Relaxed crystal structures

PdBi (P21/c), relaxed in r2SCAN:
{"group": "P2_1/c", "cell": {"a": 5.65, "b": 10.792, "c": 5.708, "beta": 100.09}, "sites": [["Pd", "4e", 0.1, 0.0813, 0.34], ["Pd", "4e", 0.3306, 0.5902, 0.5667], ["Bi", "4e", 0.1483, 0.1424, 0.8555], ["Bi", "4e", 0.3816, 0.6393, 0.0877]]}

PdBi (P21/c), relaxed in PBEsol:
{"group": "P2_1/c", "cell": {"a": 5.609, "b": 10.69, "c": 5.646, "beta": 100.55}, "sites": [["Pd", "4e", 0.0959, 0.0813, 0.3376], ["Pd", "4e", 0.3324, 0.5884, 0.5717], ["Bi", "4e", 0.1476, 0.1445, 0.8525], ["Bi", "4e", 0.3848, 0.6396, 0.0906]]}
